Relaxed structures: F-43m CdTe(110) on R-3m RbLaO2(10-14)

3 cells of CdTe(110) on 3 of RbLaO2(10-14), with [1-1-2] along [20-2-1]; the film is strained by −1.2% and −2.6% in the plane and +2.1% along its normal. The learned potential PET-MAD placed the film on the substrate, for up to three pairs of terminations. DFT then relaxed up to 6 Å on each side of the interface, with the rest of the substrate held and the rest of the film rigid, and the same atoms of each slab alone.

The interface (30 Cd, 21 La, 42 O, 21 Rb and 30 Te atoms), relaxed in r2SCAN+rVV10:
144
Lattice="0 7.7844 0 -11.1671 0 0 0 0 56" pbc="T T F"
Rb -11.164 4.903 7.548
Rb -7.441 4.903 7.548
Rb -3.719 4.903 7.548
O -9.307 7.276 7.75
O -5.585 7.276 7.75
O -1.862 7.276 7.75
La -7.446 0.943 7.866
La -3.724 0.943 7.866
La -0.002 0.943 7.866
O -9.306 2.611 8.048
O -5.584 2.611 8.048
O -1.861 2.611 8.048
O -11.164 1.218 10.19
O -7.442 1.218 10.19
O -3.72 1.218 10.19
La -9.309 2.841 10.417
La -5.586 2.841 10.417
La -1.864 2.841 10.417
Rb -9.303 6.656 10.485
Rb -5.58 6.656 10.485
Rb -1.858 6.656 10.485
O -7.444 4.396 10.695
O -3.722 4.396 10.695
O 0 4.396 10.695
O -9.306 2.97 12.908
O -5.583 2.97 12.908
O -1.861 2.97 12.908
Rb -7.445 0.664 13.146
Rb -3.722 0.664 13.146
Rb 0 0.664 13.146
La -7.445 4.557 13.146
La -3.722 4.557 13.146
La 0 4.557 13.146
O -9.306 6.144 13.384
O -5.583 6.144 13.384
O -1.861 6.144 13.384
O -7.445 4.75 15.595
O -3.722 4.75 15.595
O 0 4.75 15.595
Rb -9.306 2.445 15.833
Rb -5.583 2.445 15.833
Rb -1.861 2.445 15.833
La -9.306 6.337 15.833
La -5.583 6.337 15.833
La -1.861 6.337 15.833
O -7.445 0.139 16.071
O -3.722 0.139 16.071
O 0 0.139 16.071
O -9.306 6.53 18.283
O -5.583 6.53 18.283
O -1.861 6.53 18.283
La -7.445 0.332 18.521
La -3.722 0.332 18.521
La 0 0.332 18.521
Rb -7.445 4.224 18.521
Rb -3.722 4.224 18.521
Rb 0 4.224 18.521
O -9.306 1.919 18.759
O -5.583 1.919 18.759
O -1.861 1.919 18.759
O -11.16 0.493 20.976
O -7.451 0.511 20.984
O -3.735 0.529 20.966
Rb -5.571 5.995 21.127
La -9.315 2.101 21.235
La -5.582 2.06 21.24
La -1.868 2.068 21.233
Rb -1.882 5.985 21.18
Rb -9.306 6.028 21.254
O -7.461 3.717 21.519
O -3.727 3.663 21.472
O -11.158 3.716 21.578
O -9.283 2.335 23.559
O -1.865 2.253 23.594
O -5.607 2.309 23.677
O -5.612 5.371 23.721
La -3.726 3.982 23.801
La -0.074 3.782 23.943
La -7.393 3.877 23.854
O -1.825 5.35 23.855
Rb -0.112 7.678 23.955
Rb -7.428 0.069 24.079
Rb -3.772 0.033 24.277
O -9.334 5.302 24.646
Cd -9.017 5.77 26.703
Te -6.064 5.86 26.901
Te -9.752 0.756 27.028
Te -2.302 3.19 27.045
Cd -4.959 3.497 27.746
Cd -1.184 0.795 27.879
Te -9.796 4.607 29.289
Cd -5.444 6.904 29.372
Te -6.221 1.82 29.518
Cd -9.054 1.905 29.478
Cd -1.412 4.369 29.467
Te -2.57 6.945 29.569
Cd -1.541 0.51 31.812
Te -9.902 0.564 31.812
Cd -5.263 3.104 31.812
Te -2.457 3.158 31.812
Cd -8.985 5.699 31.812
Te -6.179 5.753 31.812
Cd -8.985 1.807 34.168
Te -6.179 1.861 34.168
Cd -1.541 4.402 34.168
Te -9.902 4.456 34.168
Cd -5.263 6.997 34.168
Te -2.457 7.051 34.168
Cd -1.541 0.51 36.524
Te -9.902 0.564 36.524
Cd -5.263 3.104 36.524
Te -2.457 3.158 36.524
Cd -8.985 5.699 36.524
Te -6.179 5.753 36.524
Cd -8.985 1.807 38.879
Te -6.179 1.861 38.879
Cd -1.541 4.402 38.879
Te -9.902 4.456 38.879
Cd -5.263 6.997 38.879
Te -2.457 7.051 38.879
Cd -1.541 0.51 41.235
Te -9.902 0.564 41.235
Cd -5.263 3.104 41.235
Te -2.457 3.158 41.235
Cd -8.985 5.699 41.235
Te -6.179 5.753 41.235
Cd -8.985 1.807 43.591
Te -6.179 1.861 43.591
Cd -1.541 4.402 43.591
Te -9.902 4.456 43.591
Cd -5.263 6.997 43.591
Te -2.457 7.051 43.591
Te -9.942 0.516 45.881
Te -2.498 3.111 45.881
Te -6.22 5.706 45.881
Cd -1.594 0.449 46.035
Cd -5.317 3.043 46.035
Cd -9.039 5.638 46.035
Cd -8.702 2.185 47.691
Cd -1.258 4.78 47.691
Cd -4.98 7.374 47.691
Te -6.076 1.989 48.521
Te -9.799 4.584 48.521
Te -2.354 7.179 48.521

The strained slab of F-43m CdTe(110) alone (30 Cd and 30 Te atoms), relaxed in r2SCAN+rVV10:
60
Lattice="0 7.7844 0 -11.1671 0 0 0 0 35.84" pbc="T T F"
Te -9.873 0.673 7.102
Te -2.428 3.27 7.099
Te -6.149 5.866 7.103
Cd -1.328 0.873 7.929
Cd -5.05 3.471 7.928
Cd -8.773 6.062 7.933
Cd -9.111 1.726 9.584
Cd -1.669 4.321 9.585
Cd -5.389 6.917 9.585
Te -6.291 1.798 9.737
Te -10.016 4.39 9.74
Te -2.568 6.985 9.739
Te -9.972 0.549 12.031
Cd -1.61 0.495 12.031
Cd -5.333 3.09 12.031
Te -2.527 3.143 12.031
Cd -9.055 5.684 12.031
Te -6.249 5.738 12.031
Cd -9.055 1.792 14.387
Te -6.249 1.846 14.387
Te -9.972 4.441 14.387
Cd -1.61 4.387 14.387
Cd -5.333 6.982 14.387
Te -2.527 7.036 14.387
Te -9.972 0.549 16.743
Cd -1.61 0.495 16.743
Cd -5.333 3.09 16.743
Te -2.527 3.143 16.743
Cd -9.055 5.684 16.743
Te -6.249 5.738 16.743
Cd -9.055 1.792 19.099
Te -6.249 1.846 19.099
Te -9.972 4.441 19.099
Cd -1.61 4.387 19.099
Cd -5.333 6.982 19.099
Te -2.527 7.036 19.099
Te -9.972 0.549 21.455
Cd -1.61 0.495 21.455
Cd -5.333 3.09 21.455
Te -2.527 3.143 21.455
Cd -9.055 5.684 21.455
Te -6.249 5.738 21.455
Cd -9.055 1.792 23.81
Te -6.249 1.846 23.811
Te -9.972 4.441 23.811
Cd -1.61 4.387 23.81
Cd -5.333 6.982 23.81
Te -2.527 7.036 23.811
Te -10.012 0.501 26.101
Te -2.567 3.096 26.101
Te -6.29 5.691 26.101
Cd -1.664 0.434 26.254
Cd -5.386 3.029 26.254
Cd -9.109 5.623 26.254
Cd -8.772 2.17 27.91
Cd -1.327 4.765 27.91
Cd -5.05 7.359 27.91
Te -6.146 1.974 28.741
Te -9.868 4.569 28.741
Te -2.424 7.164 28.741
